Relaxed structures: Fm-3m CdO(100) on P41212 TeO2(101)

4 cells of CdO(100) on 1 of TeO2(101), with [001] along [010]; the film is strained by +1.5% and −4.6% in the plane and +2.2% along its normal. The learned potential PET-MAD placed the film on the substrate, for up to three pairs of terminations. DFT then relaxed up to 6 Å on each side of the interface, with the rest of the substrate held and the rest of the film rigid, and the same atoms of each slab alone.

The interface (40 Cd, 80 O and 20 Te atoms), relaxed in r2SCAN+rVV10:
140
Lattice="4.7759 0 0 0 8.9761 0 0 0 56" pbc="T T F"
O 3.868 0.232 6.504
Te 4.733 7.467 6.605
O 0.721 5.413 6.747
O 4.028 2.971 7.005
Te 2.676 1.696 7.334
O 3.372 6.709 7.684
O 1.035 8.15 8.093
Te 0.17 4.393 8.229
O 1.564 3.124 8.485
O 3.112 1.051 9.072
O 1.621 5.573 9.376
Te 2.272 7.318 9.367
Te 4.685 1.395 10.516
O 4.13 3.183 10.728
O 0.658 7.744 10.677
O 3.628 5.796 11.235
Te 2.497 4.29 11.537
O 3.543 0.507 11.74
O 1.155 1.86 12.16
Te 0.109 7.053 12.363
O 1.233 5.567 12.65
O 3.044 3.693 13.239
O 1.731 8.14 13.174
Te 2.279 0.957 13.374
Te 4.667 3.952 14.57
O 0.656 1.215 14.705
O 4.119 5.744 14.77
O 3.62 8.317 15.293
Te 2.497 6.831 15.581
O 3.543 3.049 15.784
O 1.155 4.401 16.204
Te 0.109 0.618 16.407
O 1.233 8.109 16.694
O 1.731 1.705 17.217
O 3.044 6.234 17.283
Te 2.279 3.498 17.418
Te 4.667 6.493 18.613
O 0.656 3.756 18.749
O 4.119 8.285 18.814
O 3.62 1.882 19.337
Te 2.497 0.396 19.624
O 3.543 5.59 19.828
O 1.155 6.942 20.247
Te 0.117 3.152 20.463
O 1.222 1.649 20.763
O 1.739 4.226 21.247
O 3.097 8.759 21.3
Te 2.284 6.016 21.46
Te 4.624 0.059 22.689
O 0.685 6.23 22.888
O 4.021 1.802 22.987
O 3.52 4.452 23.587
O 3.396 7.986 23.682
Te 2.368 2.946 23.943
O 0.96 0.366 24.581
Te 0.061 5.684 24.575
O 1.118 4.198 25.022
O 1.765 6.816 25.549
Te 2.44 8.597 25.467
O 2.914 2.283 25.57
O 1.793 8.854 27.452
Cd 1.911 2.168 27.698
Cd 1.858 6.481 27.87
O 4.234 6.57 27.924
O 4.34 2.048 28.044
Cd 4.273 4.281 27.952
Cd 4.322 8.82 27.966
O 1.895 4.31 28.085
O 1.911 2.009 30.303
Cd 4.294 2.071 30.309
Cd 1.893 4.293 30.336
O 4.282 4.324 30.346
Cd 4.269 6.544 30.284
O 1.88 6.619 30.256
Cd 1.898 8.811 30.343
O 4.281 8.778 30.277
Cd 1.893 2.063 32.689
O 4.281 2.063 32.689
O 1.893 4.307 32.689
Cd 4.281 4.307 32.689
Cd 1.893 6.551 32.689
O 4.281 6.551 32.689
O 1.893 8.795 32.689
Cd 4.281 8.795 32.689
O 1.893 2.063 35.093
Cd 4.281 2.063 35.093
Cd 1.893 4.307 35.093
O 4.281 4.307 35.093
O 1.893 6.551 35.093
Cd 4.281 6.551 35.093
Cd 1.893 8.795 35.093
O 4.281 8.795 35.093
Cd 1.893 2.063 37.498
O 4.281 2.063 37.498
O 1.893 4.307 37.498
Cd 4.281 4.307 37.498
Cd 1.893 6.551 37.498
O 4.281 6.551 37.498
O 1.893 8.795 37.498
Cd 4.281 8.795 37.498
O 1.893 2.063 39.902
Cd 4.281 2.063 39.902
Cd 1.893 4.307 39.902
O 4.281 4.307 39.902
O 1.893 6.551 39.902
Cd 4.281 6.551 39.902
Cd 1.893 8.795 39.902
O 4.281 8.795 39.902
Cd 1.893 2.063 42.306
O 4.281 2.063 42.306
O 1.893 4.307 42.306
Cd 4.281 4.307 42.306
Cd 1.893 6.551 42.306
O 4.281 6.551 42.306
O 1.893 8.795 42.306
Cd 4.281 8.795 42.306
O 1.893 2.063 44.71
Cd 4.281 2.063 44.71
Cd 1.893 4.307 44.71
O 4.281 4.307 44.71
O 1.893 6.551 44.71
Cd 4.281 6.551 44.71
Cd 1.893 8.795 44.71
O 4.281 8.795 44.71
Cd 1.894 2.063 47.092
O 4.28 2.066 47.079
O 1.892 4.309 47.079
Cd 4.282 4.307 47.092
Cd 1.894 6.551 47.092
O 4.28 6.553 47.079
O 1.892 8.797 47.079
Cd 4.282 8.795 47.092
O 1.893 2.062 49.456
Cd 4.284 2.062 49.458
Cd 1.896 4.306 49.458
O 4.281 4.306 49.456
O 1.893 6.55 49.456
Cd 4.284 6.55 49.458
Cd 1.896 8.794 49.458
O 4.281 8.794 49.456

The strained slab of Fm-3m CdO(100) alone (40 Cd and 40 O atoms), relaxed in r2SCAN+rVV10:
80
Lattice="4.7759 0 0 0 8.9761 0 0 0 34.56" pbc="T T F"
Cd 1.889 2.058 6.525
O 4.276 2.058 6.512
O 1.889 4.302 6.512
Cd 4.277 4.302 6.525
Cd 1.889 6.546 6.525
O 4.277 6.546 6.512
O 1.889 8.79 6.512
Cd 4.277 8.79 6.525
O 1.888 2.058 8.889
Cd 4.277 2.058 8.89
Cd 1.889 4.302 8.89
O 4.276 4.302 8.89
O 1.888 6.546 8.89
Cd 4.277 6.546 8.89
Cd 1.889 8.79 8.89
O 4.276 8.79 8.89
Cd 1.889 2.058 11.269
O 4.276 2.058 11.269
O 1.889 4.302 11.269
Cd 4.276 4.302 11.269
Cd 1.889 6.546 11.269
O 4.276 6.546 11.269
O 1.889 8.79 11.269
Cd 4.276 8.79 11.269
O 1.889 2.058 13.673
Cd 4.276 2.058 13.673
Cd 1.889 4.302 13.673
O 4.276 4.302 13.673
O 1.889 6.546 13.673
Cd 4.276 6.546 13.673
Cd 1.889 8.79 13.673
O 4.276 8.79 13.673
Cd 1.889 2.058 16.078
O 4.276 2.058 16.078
O 1.889 4.302 16.078
Cd 4.276 4.302 16.078
Cd 1.889 6.546 16.078
O 4.276 6.546 16.078
O 1.889 8.79 16.078
Cd 4.276 8.79 16.078
O 1.889 2.058 18.482
Cd 4.276 2.058 18.482
Cd 1.889 4.302 18.482
O 4.276 4.302 18.482
O 1.889 6.546 18.482
Cd 4.276 6.546 18.482
Cd 1.889 8.79 18.482
O 4.276 8.79 18.482
Cd 1.889 2.058 20.886
O 4.276 2.058 20.886
O 1.889 4.302 20.886
Cd 4.276 4.302 20.886
Cd 1.889 6.546 20.886
O 4.276 6.546 20.886
O 1.889 8.79 20.886
Cd 4.276 8.79 20.886
O 1.889 2.058 23.29
Cd 4.276 2.058 23.29
Cd 1.889 4.302 23.29
O 4.276 4.302 23.29
O 1.889 6.546 23.29
Cd 4.276 6.546 23.29
Cd 1.889 8.79 23.29
O 4.276 8.79 23.29
Cd 1.889 2.058 25.672
O 4.275 2.061 25.659
O 1.887 4.304 25.659
Cd 4.277 4.302 25.672
Cd 1.889 6.546 25.672
O 4.275 6.548 25.659
O 1.887 8.793 25.659
Cd 4.277 8.79 25.672
O 1.888 2.057 28.036
Cd 4.279 2.057 28.038
Cd 1.891 4.301 28.038
O 4.276 4.301 28.036
O 1.888 6.545 28.036
Cd 4.279 6.545 28.038
Cd 1.891 8.789 28.038
O 4.276 8.789 28.036
